Relaxed surfaces of SrIr4Zn8 (I4/mmm)

Miller indices refer to the conventional cell with roughly a = 8.7 Å, c = 5.6 Å. A slab's termination, or an adsorbate's site, needn't be the most stable one. Unless it was free, the lattice is the bulk crystal's, which may come from another functional.

A (100) slab (12 Ir, 3 Sr and 24 Zn atoms), relaxed in r2SCAN with the first 13 atoms held:
39
Lattice="5.5712 0 0 0 8.6242 0 0 0 26.8942" pbc="T T F"
Zn 2.786 4.312 12.012
Zn 2.786 0 12.601
Ir 1.393 2.156 12.726
Ir 4.178 2.156 12.726
Ir 1.393 6.468 12.726
Ir 4.178 6.468 12.726
Zn 0 4.312 12.852
Zn 0 0 13.44
Zn 2.786 1.442 14.882
Zn 0 2.282 14.882
Sr 2.786 4.312 14.882
Zn 0 6.343 14.882
Zn 2.786 7.182 14.882
Zn 0 0 7.65
Zn 2.786 0 8.249
Zn 0 4.312 8.18
Zn 2.786 4.312 8.393
Ir 1.345 2.131 8.503
Ir 4.226 2.131 8.503
Ir 1.345 6.493 8.503
Ir 4.226 6.493 8.503
Sr 0 0 10.527
Zn 2.786 2.073 10.548
Zn 2.786 6.551 10.548
Zn 0 2.904 10.573
Zn 0 5.72 10.573
Zn 0 0 16.57
Zn 0 4.312 16.721
Ir 1.397 2.148 17.035
Ir 4.174 2.148 17.035
Ir 1.397 6.476 17.035
Ir 4.174 6.476 17.035
Zn 2.786 0 17.172
Zn 2.786 4.312 17.771
Zn 0 3.051 19.033
Zn 0 5.573 19.033
Zn 2.786 1.923 19.171
Zn 2.786 6.702 19.171
Sr 0 0 19.638

A (110) slab (8 Ir, 2 Sr and 16 Zn atoms), relaxed in r2SCAN with the first 11 atoms held:
26
Lattice="5.5712 0 0 2.7856 6.0983 0 0 0 26.1607" pbc="T T F"
Zn 2.786 1.436 10.927
Zn 5.571 4.662 10.927
Sr 0 0 12.362
Ir 1.393 3.049 12.362
Ir 4.178 3.049 12.362
Zn 2.786 1.436 13.798
Zn 5.571 4.662 13.798
Zn 5.571 2.029 14.392
Zn 2.786 4.069 14.392
Ir 1.393 0 15.412
Ir 4.178 0 15.412
Zn 5.571 1.759 7.906
Zn 2.786 4.339 7.906
Zn 2.786 1.735 8.12
Zn 5.571 4.364 8.12
Ir 1.326 0 9.311
Ir 4.245 0 9.311
Zn 5.571 2.063 10.404
Zn 2.786 4.036 10.404
Zn 2.786 1.888 16.515
Zn 5.571 4.21 16.515
Zn 5.571 1.377 17.079
Zn 2.786 4.721 17.079
Ir 1.393 3.049 18.295
Ir 4.178 3.049 18.295
Sr 2.786 0 18.935

A (111) slab (20 Ir, 5 Sr and 40 Zn atoms), relaxed in r2SCAN with the first 24 atoms held:
65
Lattice="10.2672 0 0 -3.023 9.8121 0 0 0 24.9951" pbc="T T F"
Zn 0.194 1.641 10.725
Zn 5.733 9.143 10.725
Ir -0.456 4.127 10.785
Ir 4.677 4.127 10.785
Zn -1.107 6.612 10.845
Zn 0.599 8.923 10.845
Ir -1.968 9.033 10.785
Ir 3.166 9.033 10.785
Zn 2.111 3.499 11.125
Zn 4.521 6.765 11.125
Sr 7.244 2.232 11.813
Zn 2.111 0.964 12.501
Zn 6.944 7.511 12.501
Ir 4.677 0.337 12.841
Ir 9.811 0.337 12.841
Ir 3.166 5.243 12.841
Ir 8.299 5.243 12.841
Zn 0.599 5.353 12.782
Zn 2.305 7.663 12.782
Zn 4.027 2.822 12.901
Zn 5.733 5.133 12.901
Zn -0.612 2.975 13.182
Zn 4.221 9.521 13.182
Sr -0.912 8.254 13.87
Sr 9.94 0.241 7.5
Zn -0.665 5.422 8.474
Zn 1.867 8.851 8.474
Zn 3.579 2.989 8.66
Zn 5.441 5.511 8.66
Zn 6.993 0.652 8.785
Ir 1.06 2.925 8.835
Zn 8.68 2.937 8.785
Ir -0.461 7.92 8.787
Ir 4.761 7.938 8.835
Ir 6.189 3.011 8.947
Zn 2.324 0.701 8.965
Zn 7.258 7.385 8.965
Sr 2.201 5.956 9.253
Zn 4.797 1.443 10.443
Zn 7.278 4.802 10.443
Zn 5.72 1.584 14.804
Zn 7.414 3.879 14.804
Ir 3.112 1.478 14.869
Ir 8.289 1.461 14.904
Zn 2.366 3.981 14.85
Ir 1.568 6.423 14.914
Zn 4.137 6.379 14.85
Ir 6.748 6.403 14.869
Zn 0.572 1.375 14.975
Zn 6.098 8.86 14.975
Zn -1.034 5.725 15.236
Zn 1.469 9.114 15.236
Ir 0.06 7.536 16.719
Ir 6.768 2.583 16.828
Ir 1.697 2.692 16.847
Ir 5.171 7.398 16.847
Zn 7.433 0.026 16.9
Zn 2.27 0.104 16.905
Zn 4.298 2.338 16.946
Zn 9.407 2.701 16.9
Zn 6.276 5.016 16.946
Zn 7.813 7.612 16.905
Zn 0.699 4.972 16.954
Zn 2.699 7.68 16.954
Sr 3.522 4.98 18.387

A (101) slab (12 Ir, 3 Sr and 24 Zn atoms), relaxed in r2SCAN with the first 15 atoms held:
39
Lattice="6.7043 0 0 1.1574 6.6037 0 0 0 29.1197" pbc="T T F"
Zn 5.398 4.534 12.06
Zn 1.846 1.551 12.38
Zn 4.241 0.583 13.162
Ir 6.126 2.33 13.162
Zn 1.306 4.077 13.162
Ir 3.352 5.632 13.162
Zn 3.701 3.109 13.945
Zn 0.149 0.125 14.264
Zn 2.544 0.253 15.502
Ir 4.968 1.357 15.502
Zn 0.689 2.462 15.502
Ir 2.195 4.659 15.502
Sr 5.547 4.659 15.502
Zn 3.084 2.59 16.74
Zn 7.393 6.21 17.059
Zn 3.928 3.299 7.806
Zn 6.463 2.573 8.444
Zn 3.65 5.921 8.444
Ir 4.517 1.013 8.653
Ir 1.778 4.274 8.653
Zn 6.056 5.087 9.051
Zn 2.389 2.007 9.551
Sr 0.016 0.013 10.72
Ir 7.275 3.336 10.806
Ir 4.542 6.59 10.806
Zn 4.844 2.237 10.889
Zn 3.039 4.385 10.889
Ir 3.843 0.351 17.83
Zn 5.692 2.132 17.819
Ir 1.009 3.725 17.83
Zn 3.083 5.238 17.819
Zn 1.97 1.655 19.015
Zn 5.737 4.819 19.05
Ir 6.59 2.617 20.074
Ir 3.716 6.039 20.074
Zn 4.732 0.905 20.198
Zn 1.708 4.505 20.198
Zn 0.653 0.549 21.152
Sr 4.636 3.895 21.853

A (100) slab (24 Ir, 6 Sr and 48 Zn atoms), relaxed in r2SCAN with the first 36 atoms held:
78
Lattice="5.5712 0 0 0 17.2485 0 0 0 28.3363" pbc="T T F"
Zn 2.786 1.442 12.012
Zn 0 2.282 12.012
Sr 2.786 4.312 12.012
Zn 0 6.343 12.012
Zn 2.786 7.182 12.012
Zn 2.786 10.066 12.012
Zn 0 10.906 12.012
Sr 2.786 12.936 12.012
Zn 0 14.967 12.012
Zn 2.786 15.806 12.012
Zn 0 0 13.454
Zn 0 8.624 13.454
Zn 0 4.312 14.043
Zn 0 12.936 14.043
Ir 1.393 2.156 14.168
Ir 4.178 2.156 14.168
Ir 1.393 6.468 14.168
Ir 4.178 6.468 14.168
Ir 1.393 10.78 14.168
Ir 4.178 10.78 14.168
Ir 1.393 15.092 14.168
Ir 4.178 15.092 14.168
Zn 2.786 0 14.294
Zn 2.786 8.624 14.294
Zn 2.786 4.312 14.882
Zn 2.786 12.936 14.882
Sr 0 0 16.324
Zn 2.786 2.031 16.324
Zn 0 2.87 16.324
Zn 0 5.754 16.324
Zn 2.786 6.594 16.324
Sr 0 8.624 16.324
Zn 2.786 10.655 16.324
Zn 0 11.494 16.324
Zn 0 14.378 16.324
Zn 2.786 15.218 16.324
Sr 0 15.788 7.497
Zn 2.786 1.803 7.772
Zn 0 1.889 7.811
Zn 0 6.553 7.81
Zn 2.786 6.61 7.781
Zn 2.786 12.906 9.093
Zn 2.786 4.28 9.155
Zn 2.786 8.679 9.7
Zn 0 12.927 9.683
Zn 2.786 17.179 9.705
Zn 0 4.299 9.815
Ir 1.408 2.135 9.886
Ir 4.163 2.135 9.886
Ir 1.406 6.47 9.875
Ir 4.165 6.47 9.875
Zn 0 8.69 9.92
Ir 1.456 15.022 9.933
Ir 4.115 15.022 9.933
Ir 1.429 10.829 9.968
Ir 4.142 10.829 9.968
Zn 0 17.194 10.258
Zn 2.786 4.253 18.071
Ir 1.323 2.082 18.404
Ir 4.248 2.082 18.404
Zn 2.786 12.997 18.415
Ir 1.363 15.138 18.371
Ir 4.208 15.138 18.371
Ir 1.382 6.441 18.451
Ir 4.19 6.441 18.451
Zn 2.786 8.61 18.519
Ir 1.378 10.778 18.462
Ir 4.193 10.778 18.462
Zn 0 4.244 18.638
Zn 0 12.991 18.635
Zn 2.786 17.24 18.656
Zn 0 8.588 19.181
Zn 0 17.208 19.243
Zn 2.786 6.236 20.527
Zn 2.786 10.872 20.53
Zn 0 6.129 20.562
Zn 0 10.93 20.562
Sr 2.786 2.866 20.829
